Relaxed surfaces of SrIrO4 (Pbcn)

Miller indices refer to the conventional cell with roughly a = 5.5 Å, b = 12.8 Å, c = 5.0 Å. A slab's termination, or an adsorbate's site, needn't be the most stable one. Unless it was free, the lattice is the bulk crystal's, which may come from another functional.

A (111) slab (12 Ir, 48 O and 12 Sr atoms), relaxed in r2SCAN with the first 24 atoms held:
72
Lattice="7.5407 0 0 3.4893 13.3044 0 0 0 25.602" pbc="T T F"
O 6.786 0.031 11.307
O 5.03 11.601 11.592
O 3.81 3.713 11.735
O 6.599 3.712 11.74
O 8.53 8.669 11.892
Ir 5.205 5.102 12.147
Ir 3.179 11.754 12.147
O 3.922 6.428 12.173
Sr 8.975 6.239 12.482
O 8.868 11.324 12.531
Sr 6.949 12.892 12.482
O 2.177 1.762 12.758
O 6.487 6.23 12.844
Sr 7.23 1.752 13.12
Sr 5.205 8.404 13.12
O 3.286 9.972 13.071
O 4.743 1.564 13.429
Ir 3.46 2.89 13.455
Ir 8.975 9.542 13.455
O 3.624 12.627 13.71
O 2.066 4.28 13.862
O 4.855 4.278 13.867
O 7.124 9.695 14.01
O 9.42 7.961 14.295
O 2.476 5.378 7.799
O 2.658 1.245 7.895
O 8.239 12.576 7.958
O 7.312 4.734 8.169
O 4.6 9.727 8.309
O 7.537 7.448 8.375
Ir 8.7 6.119 8.715
Ir 6.706 13.002 8.731
O 4.929 12.391 8.833
Sr 6.884 0.562 8.971
Sr 4.753 7.337 9.003
O 5.587 2.746 9.144
Sr 3.076 3.067 9.436
O 2.392 7.404 9.47
Sr 8.679 9.473 9.625
O 6.833 11.103 9.658
O 8.167 2.543 9.799
Ir 6.879 3.876 9.805
Ir 4.995 10.598 9.858
O 3.599 0.671 10.222
O 5.556 5.337 10.23
O 8.422 5.207 10.298
O 3.087 10.805 10.356
O 5.395 8.986 10.712
O 6.761 12.311 14.89
O 9.068 10.491 15.246
O 7.784 2.785 15.303
O 3.109 2.655 15.372
O 5.064 7.323 15.38
Ir 7.16 10.699 15.744
Ir 1.786 4.115 15.796
O 8.039 5.449 15.804
O 5.322 10.195 15.944
Sr 3.474 11.824 15.978
O 6.273 0.588 16.13
Sr 5.587 4.927 16.167
O 3.077 5.245 16.458
Sr 3.913 0.657 16.599
Sr 9.321 7.43 16.631
O 7.226 8.906 16.768
Ir 7.505 1.873 16.886
Ir 5.448 8.295 16.872
O 1.127 0.544 17.227
O 7.557 11.57 17.292
O 1.351 3.258 17.432
O 3.915 8.723 17.644
O 6.007 6.748 17.707
O 6.186 2.614 17.799

A (110) slab (16 Ir, 64 O and 16 Sr atoms), relaxed in r2SCAN:
96
Lattice="5.1295 0 0 0 13.9075 0 0 0 34.4918" pbc="T T F"
O 3.304 3.557 8.005
O 4.391 10.511 8.005
Sr 4.059 5.776 8.542
Sr 3.635 12.73 8.542
O 0.354 2.075 8.648
O 2.211 9.029 8.648
O 2.91 1.02 8.919
O 4.785 7.974 8.919
O 1.786 6.299 9.292
O 0.778 13.253 9.292
Ir 3.88 2.663 9.481
Ir 3.815 9.617 9.481
Ir 1.298 1.019 10.004
Ir 1.266 7.973 10.004
O 4.447 4.243 10.326
O 3.247 11.197 10.326
O 2.255 2.681 10.58
O 0.31 9.635 10.58
O 4.797 1.533 10.893
O 2.897 8.487 10.893
O 1.988 0.19 11.503
Sr 1.516 4.838 11.477
O 0.577 7.144 11.503
Sr 1.049 11.791 11.477
O 3.185 5.913 12.957
O 4.509 12.867 12.957
Sr 3.614 1.267 13.065
Sr 4.08 8.221 13.065
O 0.331 4.507 13.615
O 2.234 11.461 13.615
O 2.87 3.431 13.938
O 4.824 10.385 13.938
O 0.669 1.851 14.353
O 1.895 8.805 14.353
Ir 3.844 5.116 14.476
Ir 3.851 12.07 14.476
Ir 1.267 3.463 15.041
Ir 1.298 10.416 15.041
O 4.45 6.729 15.15
O 3.244 13.683 15.15
O 2.238 5.148 15.569
O 0.327 12.102 15.569
O 4.778 4.069 15.905
O 2.917 11.023 15.905
Sr 1.07 0.355 16.415
Sr 1.495 7.309 16.415
O 1.926 2.676 16.565
O 0.639 9.629 16.565
O 4.491 1.354 17.926
O 3.204 8.308 17.926
Sr 3.635 3.674 18.077
Sr 4.06 10.628 18.077
O 0.352 6.914 18.587
O 2.213 13.868 18.587
O 2.892 5.835 18.923
O 4.803 12.789 18.923
O 0.679 4.254 19.342
O 1.886 11.208 19.342
Ir 3.832 0.567 19.451
Ir 3.863 7.521 19.451
Ir 1.286 5.867 20.016
Ir 1.279 12.82 20.016
O 3.234 2.178 20.139
O 4.46 9.132 20.139
O 0.305 0.598 20.554
O 2.259 7.552 20.554
O 4.798 6.476 20.877
O 2.896 13.43 20.877
Sr 1.049 2.763 21.427
Sr 1.516 9.716 21.427
O 1.944 5.07 21.535
O 0.62 12.024 21.535
O 4.553 3.84 22.989
Sr 3.613 6.146 23.014
O 3.142 10.794 22.989
Sr 4.081 13.1 23.014
O 2.232 2.496 23.599
O 0.333 9.45 23.599
O 4.82 1.348 23.912
O 2.874 8.302 23.912
O 0.683 6.74 24.166
O 1.882 13.694 24.166
Ir 3.863 3.01 24.488
Ir 3.831 9.964 24.488
Ir 1.315 1.366 25.01
Ir 1.25 8.32 25.01
O 3.343 4.684 25.2
O 4.351 11.638 25.2
O 0.345 3.009 25.573
O 2.22 9.963 25.573
O 2.919 1.954 25.843
O 4.775 8.908 25.843
Sr 1.07 5.207 25.95
Sr 1.495 12.161 25.95
O 0.739 0.472 26.487
O 1.826 7.426 26.487

A (010) slab (4 Ir, 16 O and 4 Sr atoms), relaxed in r2SCAN:
24
Lattice="5.1295 0 0 0 5.5272 0 0 0 26.092" pbc="T T F"
O 4.497 1.565 7.722
O 3.197 3.963 7.722
Sr 1.282 0 8.002
Ir 3.847 2.764 8.941
O 2.231 1.733 9.275
O 0.334 3.794 9.275
O 4.803 1.728 10.412
O 2.891 3.799 10.412
Ir 1.282 2.764 10.731
Sr 3.847 0 11.921
O 1.911 1.591 12.008
O 0.654 3.937 12.008
O 4.475 1.173 14.085
O 3.219 4.354 14.085
Sr 1.282 2.764 14.171
Ir 3.847 0 15.361
O 2.238 1.035 15.68
O 0.327 4.492 15.68
O 4.795 1.03 16.817
O 2.899 4.497 16.817
Ir 1.282 0 17.151
Sr 3.847 2.764 18.09
O 1.933 1.199 18.37
O 0.632 4.328 18.37

A (101) slab (12 Ir, 48 O and 12 Sr atoms), relaxed in r2SCAN with the first 28 atoms held:
72
Lattice="7.5407 0 0 0 12.7621 0 0 0 27.3056" pbc="T T F"
O 7.124 12.19 11.322
O 6.786 2.156 11.46
O 1.879 10.607 12.086
O 1.541 0.572 12.223
O 2.177 4.226 12.363
Ir 7.23 0.876 12.713
Sr 3.46 2.062 12.713
Sr 7.23 4.319 12.713
Ir 3.46 5.505 12.713
O 2.066 6.953 12.71
O 4.855 6.953 12.716
O 4.743 4.226 13.063
O 5.379 0.572 13.202
O 5.041 10.607 13.34
O 0.135 2.156 13.966
O 7.337 12.19 14.103
O 0.433 8.537 14.243
O 0.321 5.809 14.59
O 3.11 5.809 14.596
Ir 1.715 7.257 14.593
Sr 5.486 8.443 14.593
Sr 1.715 10.7 14.593
Ir 5.486 11.886 14.593
O 2.998 8.537 14.943
O 3.634 12.19 15.082
O 3.296 2.156 15.22
O 5.931 10.607 15.846
O 5.592 0.572 15.983
O 2.688 2.393 7.835
O 4.726 0.448 8.424
O 5.779 4.289 8.412
O 0.752 6.335 8.411
Sr 2.854 4.521 8.955
O 5.556 6.947 8.99
Ir 3.22 1.115 9.061
Sr 6.867 2.007 9.072
Ir 6.936 5.461 9.133
O 1.433 0.591 9.348
O 0.568 3.988 9.568
O 1.062 10.645 9.583
O 3.677 2.457 10.219
O 3.834 8.585 10.498
O 3.327 12.319 10.484
O 3.819 5.812 10.819
Ir 5.138 7.322 10.806
Ir 1.483 11.904 10.824
O 6.646 5.897 10.904
Sr 1.365 8.519 10.881
Sr 5.131 10.742 10.941
O 6.442 8.599 11.14
O 6.274 4.165 16.167
Sr 0.043 2.021 16.365
Sr 3.81 4.242 16.424
O 6.069 6.866 16.404
Ir 3.692 0.858 16.481
Ir 0.038 5.441 16.501
O 1.357 6.951 16.486
O 1.848 0.444 16.822
O 1.342 4.178 16.808
O 1.496 10.306 17.087
O 4.115 2.117 17.722
O 4.606 8.774 17.742
O 3.742 12.171 17.957
Ir 5.78 7.301 18.175
Sr 5.849 10.755 18.234
Ir 1.954 11.648 18.244
O 7.161 5.817 18.317
Sr 2.318 8.243 18.352
O 4.426 6.427 18.9
O 6.937 8.474 18.894
O 0.448 12.316 18.88
O 2.485 10.371 19.471

A (221) slab (20 Ir, 80 O and 20 Sr atoms), relaxed in r2SCAN with the first 48 atoms held:
120
Lattice="11.6531 0 0 -2.6216 13.6582 0 0 0 27.377" pbc="T T F"
Ir 7.683 1.027 11.671
Ir 6.372 7.856 11.671
O 4.462 8.187 11.654
O 6.364 2.541 11.765
O 8.282 8.092 11.905
O 6.162 13.224 11.912
O 1.84 6.267 12.247
O -0.611 4.027 12.311
Sr 9.941 6.314 12.386
Sr 8.63 13.143 12.386
O 4.106 1.038 12.493
O 6.389 6.187 12.458
O 9.002 2.219 12.61
O 4.098 10.729 12.646
Sr 1.856 3.772 12.718
Sr 0.546 10.601 12.718
O -0.555 12.888 12.793
O 8.647 10.648 12.857
O 4.324 3.691 13.192
O 2.204 8.823 13.199
O 6.744 0.716 13.339
Ir 5.425 2.23 13.432
O 6.025 8.728 13.449
Ir 4.114 9.059 13.432
Ir 3.167 0.16 13.945
Ir 1.856 6.989 13.945
O -0.054 7.32 13.928
O 1.848 1.674 14.038
O 3.767 7.225 14.178
O 1.647 12.357 14.185
O 8.977 5.4 14.52
O 6.526 3.16 14.584
O 1.873 5.32 14.731
Sr 5.425 5.447 14.659
Sr 4.114 12.276 14.659
O 11.243 0.171 14.767
O 4.486 1.352 14.884
O -0.418 9.862 14.919
Sr 8.994 2.905 14.991
Sr 7.683 9.734 14.991
O 4.131 9.781 15.13
O 6.582 12.021 15.066
O -0.192 2.825 15.465
O 9.341 7.957 15.472
O -0.393 13.507 15.612
Ir 0.909 1.363 15.706
O 1.509 7.861 15.723
Ir -0.401 8.193 15.706
O -0.486 7.855 7.841
O 1.389 3.06 7.955
O 11.266 0.9 8.22
Sr -0.202 5.484 8.285
O 2.239 5.567 8.338
O 1.034 12.617 8.372
Sr -1.527 12.525 8.476
O 4.219 2.976 8.553
O -0.268 10.425 8.619
O 3.101 10.533 8.642
Ir 2.862 3.993 9.03
Ir 1.456 10.932 9.124
Ir 0.506 2.023 9.322
O 9.14 8.936 9.444
O 10.796 3.473 9.453
Ir -0.627 8.6 9.503
O 1.824 0.769 9.695
O 1.233 9.02 9.926
Sr 4.264 0.635 10.049
O 6.313 7.139 10.002
Sr 2.82 7.187 10.238
O 8.6 1.921 10.26
O 1.778 3.34 10.349
O 3.906 5.006 10.277
O -0.497 6.894 10.274
O 8.791 11.567 10.325
O 6.601 0.053 10.516
Sr 6.279 4.68 10.551
Sr 4.972 11.434 10.562
O 1.507 11.787 10.731
O 8.783 4.575 10.935
O 6.748 9.723 10.929
O 11.253 1.628 11.008
Ir 9.898 3.112 11.15
Ir 8.686 9.888 11.14
O -1.064 9.528 11.235
O 7.035 6.52 16.142
Ir 8.938 6.16 16.237
Ir 7.725 12.936 16.227
O 8.993 0.762 16.368
O -0.777 6.326 16.448
O 8.841 11.473 16.442
O 4.464 4.26 16.646
Sr 0.999 4.614 16.815
Sr -0.308 11.368 16.826
O 1.992 2.337 16.861
O 4.191 12.711 17.027
O -0.008 0.469 17.117
O 8.834 4.481 17.052
Sr 3.151 8.861 17.139
O 6.468 9.154 17.103
O 2.065 11.041 17.1
Sr 4.328 1.753 17.328
O -0.342 8.91 17.375
O 4.737 7.028 17.45
O 6.77 1.623 17.679
O 8.484 7.112 17.933
Ir 6.598 7.448 17.874
O 6.826 12.575 17.923
Ir 8.086 0.368 18.054
Ir 4.514 5.115 18.253
Ir 3.108 12.056 18.346
O 2.87 5.515 18.734
O 6.239 5.623 18.758
O 1.749 13.071 18.822
Sr 7.498 3.524 18.901
O 4.937 3.43 19.005
O 3.732 10.482 19.038
Sr 6.173 10.563 19.091
O 8.979 1.49 19.157
O 4.579 12.99 19.421
O 6.456 8.193 19.536

A (121) slab (16 Ir, 64 O and 16 Sr atoms, net moment 1.4 μB), relaxed in r2SCAN with the first 48 atoms held:
96
Lattice="7.5407 0 0 -0.5621 14.8127 0 0 0 30.2429" pbc="T T F"
O -0.241 14.57 11.978
O 2.548 14.567 11.983
O 1.879 5.162 12.256
O 7.124 6.913 12.402
O 5.667 12.428 12.495
Ir 1.715 1.003 12.715
O 3.624 9.83 12.825
Sr 3.179 12.33 12.844
O 0.433 2.284 13.063
O 0.691 12.072 13.098
Sr 5.486 2.025 13.318
O 5.041 4.525 13.336
Ir 6.949 13.352 13.446
O 2.998 1.928 13.667
O 1.541 7.442 13.759
O 6.786 9.194 13.905
O 0.803 14.599 14.183
O 5.555 14.602 14.179
Ir 7.23 7.455 14.335
Sr 1.715 3.97 14.463
O 5.379 6.945 14.603
O -0.204 5.502 14.798
Sr 3.46 8.477 14.937
Ir 5.486 4.992 15.066
O 3.81 12.661 15.217
O 6.599 12.658 15.222
O 5.931 3.253 15.495
O 3.634 5.005 15.641
O 2.177 10.519 15.734
Ir 5.205 13.907 15.955
O 0.135 7.922 16.064
Sr -0.31 10.422 16.083
O 4.484 0.375 16.303
O 4.743 10.164 16.337
Sr 1.997 0.117 16.557
O 1.552 2.617 16.576
Ir 3.46 11.444 16.685
O 7.049 0.019 16.906
O 5.592 5.534 16.999
O 3.296 7.285 17.145
O 2.066 12.693 17.418
O 4.855 12.69 17.423
Ir 3.741 5.547 17.574
Sr 5.767 2.061 17.703
O 1.89 5.037 17.842
O 3.848 3.593 18.037
Sr -0.029 6.569 18.177
Ir 1.997 3.083 18.305
O 6.464 2.304 8.539
O 3.718 1.724 8.79
O 1.455 14.369 9.297
Ir 5.159 2.89 9.605
O 4.03 4.289 9.596
Sr 7.183 0.129 9.711
O 4.24 14.124 9.794
Ir 3.384 0.405 10.125
O 0.958 6.441 10.107
Sr 1.312 3.983 10.196
O 4.989 9.254 10.495
O 6.465 3.918 10.598
O 2.783 11.025 10.578
O 1.979 1.701 10.912
O 4.906 1.656 10.946
Ir 3.271 9.374 11.102
Sr 5.23 5.877 11.294
O 1.364 8.867 11.339
O 3.285 7.391 11.437
Ir 1.437 6.927 11.791
Sr 6.882 10.265 11.788
O 3.113 10.755 18.49
O 0.233 10.919 18.456
O 6.31 8.615 18.658
O 2.519 1.354 18.757
O 0.175 2.945 18.818
Sr 3.97 8.566 19.133
O 4.107 6.122 19.34
Ir 1.787 12.069 19.255
O 5.688 0.264 19.557
O 0.502 13.359 19.583
O 1.172 8.282 19.774
Ir -0.01 9.625 19.754
Sr 5.607 12.593 19.785
O 6.95 5.142 20.207
O 3.1 12.974 20.169
O 2.006 3.596 20.308
O 5.8 2.77 20.636
O 1.346 10.85 20.644
Ir 0.065 3.516 20.734
O 6.184 10.085 20.815
Sr 2.378 0.207 20.866
Sr 4.212 4.427 20.888
Ir 6.045 0.809 21.238
O 0.24 1.481 21.34
O 6.021 13.94 21.759
O 4.532 1.01 22.147
O 0.25 3.906 22.464

A (021) slab (20 Ir, 80 O and 20 Sr atoms), relaxed in r2SCAN:
120
Lattice="5.5272 0 0 0 16.3742 0 0 0 35.1957" pbc="T T F"
O 2.287 2.376 7.768
O 0.477 10.563 7.768
O 5.029 6.353 8.579
O 3.261 14.54 8.579
Sr 0.247 4.006 8.676
Sr 2.517 12.193 8.676
O 1.295 0.242 9.35
Ir 2.605 1.798 9.397
O 1.469 8.429 9.35
Ir 0.159 9.985 9.397
O 4.014 3.026 9.869
O 1.664 5.607 9.853
O 4.277 11.213 9.869
O 1.099 13.794 9.853
Ir 0.424 6.967 10.019
Ir 2.339 15.154 10.019
O 3.602 0.41 10.08
O 4.688 8.598 10.08
O 1.491 2.684 10.549
O 1.272 10.871 10.549
O 4.757 6.086 11.294
O 3.533 14.273 11.294
Sr 2.948 4.503 11.648
Sr 5.343 12.691 11.648
Sr 5.414 1.057 11.694
Sr 2.877 9.244 11.694
O 1.174 7.442 11.837
O 1.589 15.629 11.837
O 4.217 2.85 12.915
O 4.074 11.037 12.915
O 0.943 4.797 12.992
O 1.82 12.985 12.992
Ir 5.522 6.56 13.096
Ir 2.769 14.747 13.096
O 4.348 7.959 13.318
O 3.943 16.146 13.318
O 1.074 2.191 13.796
O 1.69 10.379 13.796
O 4.33 5.302 14.038
O 3.961 13.489 14.038
Ir 5.437 3.584 14.091
Ir 2.854 11.771 14.091
O 1.02 7.061 14.542
O 1.744 15.248 14.542
Sr 2.774 1.056 15.243
Sr 5.517 9.243 15.243
O 4.407 2.886 15.579
O 3.884 11.073 15.579
O 0.914 4.216 15.701
O 1.849 12.403 15.701
Sr 2.764 5.87 15.911
Sr 0 14.057 15.911
O 3.935 7.987 16.752
O 4.356 16.174 16.752
O 0.999 1.698 16.924
O 1.765 9.885 16.924
Ir 5.495 3.405 17.185
Ir 2.796 11.592 17.185
O 4.31 4.773 17.543
O 3.981 12.96 17.543
O 1.546 7.238 17.652
O 1.217 15.426 17.652
Ir 0.032 0.42 18.01
Ir 2.732 8.607 18.01
O 4.528 2.126 18.272
O 3.763 10.314 18.272
O 1.171 4.024 18.444
O 1.592 12.211 18.444
Sr 0 6.142 19.285
Sr 2.763 14.329 19.285
O 3.678 7.796 19.494
O 4.613 15.983 19.494
O 1.12 0.939 19.617
O 1.644 9.126 19.617
Sr 2.753 2.769 19.953
Sr 0.01 10.956 19.953
O 3.784 4.95 20.653
O 4.507 13.138 20.653
Ir 0.09 0.24 21.104
Ir 2.673 8.427 21.104
O 1.566 6.71 21.158
O 1.198 14.897 21.158
O 4.453 1.633 21.4
O 3.838 9.82 21.4
O 1.584 4.053 21.878
O 1.179 12.24 21.878
Ir 2.759 5.451 22.1
Ir 0.005 13.639 22.1
O 3.707 7.214 22.204
O 4.584 15.401 22.204
O 1.31 0.975 22.281
O 1.453 9.162 22.281
O 3.938 4.57 23.359
O 4.353 12.757 23.359
Sr 0.113 2.768 23.501
Sr 0.184 7.508 23.547
Sr 2.651 10.955 23.501
Sr 2.579 15.695 23.547
O 1.994 5.926 23.901
O 0.77 14.113 23.901
O 4.036 1.141 24.647
O 4.255 9.328 24.647
O 1.925 3.414 25.116
O 0.839 11.601 25.116
Ir 3.188 5.045 25.176
Ir 5.103 13.232 25.176
O 1.513 0.799 25.327
O 4.428 6.405 25.343
O 1.25 8.986 25.327
O 3.863 14.592 25.343
Ir 2.922 2.027 25.799
O 4.232 3.583 25.846
Ir 5.369 10.214 25.799
O 4.059 11.77 25.846
Sr 3.011 8.006 26.52
Sr 5.28 16.193 26.52
O 2.265 5.659 26.616
O 0.498 13.847 26.616
O 3.24 1.45 27.428
O 5.051 9.637 27.428

A (001) slab (12 Ir, 48 O and 12 Sr atoms), relaxed in r2SCAN:
72
Lattice="5.5272 0 0 0 12.7621 0 0 0 30.1168" pbc="T T F"
O 4.929 0.187 7.579
O 3.361 6.568 7.579
O 4.263 4.05 8.552
O 4.028 10.431 8.552
Sr 3.066 1.908 8.716
Sr 5.225 8.289 8.716
O 1.695 4.027 8.754
Ir 2.934 5.356 8.777
O 1.069 10.408 8.754
Ir 5.357 11.738 8.777
O 1.35 0.262 9.593
O 1.413 6.643 9.593
O 4.73 2.014 10.41
O 3.62 5.736 10.445
O 3.561 8.395 10.41
O 4.671 12.117 10.445
Sr 0.111 4.279 10.754
Sr 2.653 10.66 10.754
Ir 0.386 0.834 11.187
Ir 2.378 7.215 11.187
O 1.592 2.176 11.59
O 1.171 8.557 11.59
O 1.498 5.781 12.243
O 1.265 12.162 12.243
O 4.846 0.755 12.799
O 3.445 7.136 12.799
O 3.914 4.374 12.962
O 4.377 10.755 12.962
Sr 2.881 1.997 13.751
Ir 2.731 5.527 13.754
Sr 5.41 8.378 13.751
Ir 0.033 11.908 13.754
O 1.759 4.135 14.48
O 1.005 10.516 14.48
O 1.144 0.484 14.825
O 1.62 6.865 14.825
O 3.907 5.957 15.239
O 4.384 12.338 15.239
O 4.523 2.306 15.584
O 3.768 8.687 15.584
Ir 5.494 0.914 16.31
Sr 0.117 4.444 16.313
Ir 2.796 7.295 16.31
Sr 2.647 10.825 16.313
O 1.15 2.067 17.101
O 1.614 8.448 17.101
O 2.083 5.686 17.265
O 0.681 12.067 17.265
O 4.262 0.661 17.82
O 4.029 7.042 17.82
O 4.356 4.266 18.474
O 3.935 10.647 18.474
Ir 3.15 5.608 18.876
Ir 5.141 11.989 18.876
Sr 2.874 2.162 19.31
Sr 5.416 8.543 19.31
O 0.856 0.705 19.619
O 1.908 7.086 19.619
O 1.967 4.427 19.654
O 0.797 10.808 19.654
O 4.114 6.18 20.471
O 4.177 12.561 20.471
Ir 0.17 1.085 21.287
O 4.458 2.415 21.309
Sr 0.303 4.534 21.347
Ir 2.594 7.466 21.287
O 3.832 8.796 21.309
Sr 2.461 10.915 21.347
O 1.499 2.392 21.512
O 1.265 8.773 21.512
O 2.167 6.254 22.485
O 0.597 12.635 22.485

A (001) slab (16 Ir, 64 O and 16 Sr atoms), relaxed in r2SCAN:
96
Lattice="5.5272 0 0 0 12.7621 0 0 0 35.2463" pbc="T T F"
O 4.833 0.149 7.595
O 3.458 6.53 7.595
O 4.28 3.998 8.587
O 4.01 10.379 8.587
Sr 3.036 1.891 8.756
O 1.712 4.047 8.786
Ir 2.985 5.342 8.801
Sr 5.255 8.272 8.756
O 1.052 10.428 8.786
Ir 5.306 11.723 8.801
O 1.247 0.304 9.578
O 1.517 6.685 9.578
O 4.622 2.005 10.528
O 3.676 5.727 10.467
O 3.669 8.386 10.528
O 4.615 12.108 10.467
Sr 0.112 4.226 10.787
Sr 2.651 10.607 10.787
Ir 0.329 0.818 11.216
Ir 2.434 7.199 11.216
O 1.548 2.157 11.591
O 1.216 8.538 11.591
O 1.504 5.755 12.203
O 1.26 12.136 12.203
O 4.85 0.688 12.863
O 3.441 7.069 12.863
O 3.878 4.321 13.019
O 4.413 10.702 13.019
Sr 2.885 1.995 13.716
Sr 5.406 8.376 13.716
Ir 2.651 5.465 13.768
Ir 0.112 11.846 13.768
O 1.622 4.072 14.403
O 1.141 10.453 14.403
O 1.226 0.434 14.799
O 1.537 6.815 14.799
O 3.717 5.796 15.349
O 4.574 12.177 15.349
O 4.506 2.136 15.603
O 3.785 8.517 15.603
Ir 0.089 0.85 16.326
Sr 0.014 4.344 16.281
Ir 2.674 7.231 16.326
Sr 2.749 10.725 16.281
O 1.227 2.137 16.988
O 1.537 8.518 16.988
O 1.735 5.78 17.354
O 1.029 12.161 17.354
O 4.498 0.601 17.892
O 3.793 6.982 17.892
O 3.991 4.244 18.258
O 4.3 10.625 18.258
Ir 2.853 5.531 18.92
Ir 5.438 11.912 18.92
Sr 2.778 2.037 18.966
Sr 5.513 8.418 18.966
O 1.743 4.245 19.643
O 1.021 10.626 19.643
O 0.953 0.586 19.897
O 1.81 6.967 19.897
O 3.99 5.947 20.448
O 4.301 12.328 20.448
O 4.386 2.308 20.844
O 3.905 8.69 20.844
Ir 5.415 0.916 21.478
Sr 0.121 4.386 21.53
Ir 2.876 7.297 21.478
Sr 2.642 10.767 21.53
O 1.114 2.06 22.227
O 1.65 8.441 22.227
O 2.086 5.693 22.383
O 0.677 12.074 22.383
O 4.267 0.626 23.043
O 4.024 7.007 23.043
O 4.312 4.224 23.656
O 3.979 10.605 23.656
Ir 3.093 5.563 24.03
Ir 5.198 11.944 24.03
Sr 2.876 2.155 24.459
Sr 5.415 8.536 24.459
O 1.859 4.376 24.719
O 0.905 10.757 24.719
O 0.913 0.653 24.779
O 1.851 7.034 24.779
O 4.011 6.077 25.668
O 4.28 12.458 25.668
Ir 0.221 1.039 26.445
Ir 2.543 7.42 26.445
O 4.475 2.334 26.46
Sr 0.273 4.49 26.49
O 3.816 8.715 26.46
Sr 2.491 10.871 26.49
O 1.517 2.383 26.659
O 1.247 8.764 26.659
O 2.07 6.232 27.652
O 0.693 12.613 27.652

A (122) slab (20 Ir, 80 O and 20 Sr atoms, net moment 0.1 μB), relaxed in r2SCAN with the first 50 atoms held:
120
Lattice="12.1865 0 0 2.1591 13.5838 0 0 0 27.4683" pbc="T T F"
O 8.262 1.896 11.546
Ir 7.365 8.36 11.531
Sr 4.858 11.518 11.618
O 2.599 8.791 11.829
O 1.889 0.328 11.867
Sr 6.285 0.453 11.937
O 6.037 7.136 11.911
Ir 3.778 3.612 12.024
O 8.693 7.179 12.028
O 10.681 0.403 12.071
Ir 9.872 1.966 12.624
O 2.969 5.176 12.576
O 7.116 11.983 12.62
Sr 7.365 5.125 12.71
O 9.772 12.026 12.737
O 11.761 5.25 12.781
O 13.21 10.371 12.819
Sr 10.951 7.644 13.03
O 5.388 3.682 13.102
Ir 8.444 10.802 13.117
O 7.117 9.295 13.211
O 9.341 3.769 13.34
O 11.482 2.607 13.494
O 3.678 10.664 13.623
O 3.248 2.693 13.732
Ir 2.351 9.157 13.717
Sr 12.031 12.315 13.803
O 9.772 9.588 14.015
O 9.062 1.125 14.053
Sr 1.271 1.25 14.123
O 13.209 7.933 14.096
Ir 10.951 4.409 14.21
O 3.679 7.976 14.214
O 5.668 1.2 14.257
Ir 4.858 2.763 14.81
O 10.141 5.972 14.762
O 2.102 12.78 14.805
Sr 2.351 5.922 14.896
O 4.759 12.823 14.923
O 6.747 6.047 14.966
O 8.196 11.168 15.005
Sr 5.937 8.441 15.216
O 12.561 4.479 15.288
Ir 3.431 11.599 15.303
O 2.103 10.092 15.397
O 4.327 4.566 15.525
O 6.468 3.403 15.68
O 10.851 11.461 15.808
O 10.421 3.49 15.917
Ir 9.524 9.954 15.903
O 11.029 12.286 8.09
O 11.259 8.157 8.267
O 9.585 3.763 8.476
Ir 7.942 0.057 8.78
O 9.513 1.115 8.997
O 7.281 1.87 9.141
Sr 9.035 6.119 9.231
O 1.325 1.461 9.286
O 1.52 9.136 9.285
Ir 12.374 7.64 9.545
O 8.679 12.898 9.529
O 1.52 6.432 9.617
Sr 10.079 10.385 9.552
Ir 8.799 2.819 9.819
O 7.869 8.094 9.751
O 5.551 13.201 9.864
Sr 13.544 13.354 9.874
O 11.147 6.288 10.15
Ir 2.632 1.152 10.447
O 7.932 4.339 10.434
O 12.19 11.275 10.448
Sr 12.402 4.32 10.642
O 4.548 4.473 10.621
O 2.655 11.354 10.56
O 10.422 2.903 10.919
O 6.05 9.49 10.885
Ir 13.548 10.099 10.923
Sr 3.855 6.868 10.97
O 12.06 8.657 11.049
O 4.254 1.812 11.131
O 2.155 2.995 11.192
O 8.768 9.879 11.463
O 4.048 1.85 16.21
Sr 8.445 2.116 16.237
O 8.23 8.696 16.241
O 4.703 10.355 16.239
Sr 6.981 13.056 16.163
O 10.893 8.787 16.329
O 0.695 1.948 16.464
Ir 6.011 5.231 16.487
O 9.752 0.211 16.863
O 5.223 6.898 16.85
Ir 12.053 3.522 16.993
Sr 9.53 6.733 16.999
O 1.844 7.05 17.174
O 3.082 11.948 17.17
O 7.175 0.049 17.324
O 7.626 5.234 17.337
Sr 12.948 9.55 17.45
Ir 10.658 12.417 17.362
O 9.345 10.898 17.556
O 1.472 4.266 17.758
O 11.48 5.345 17.768
Sr 11.803 0.281 18.075
O 5.132 4.677 18.069
Ir 4.361 10.65 18.139
O 5.728 12.094 18.137
Sr 3.48 3.042 18.161
O 11.236 2.713 18.394
Ir 13.028 6.152 18.421
O 2.953 9.464 18.443
O 11.786 11.858 18.614
O 5.524 9.378 18.693
Sr 4.047 7.286 18.781
O 12.065 7.684 18.771
O 4.204 0.867 19.097
Ir 4.974 13.382 19.362
O 3.939 11.747 19.644
O 1.928 5.929 19.79
O 1.446 0.728 19.966
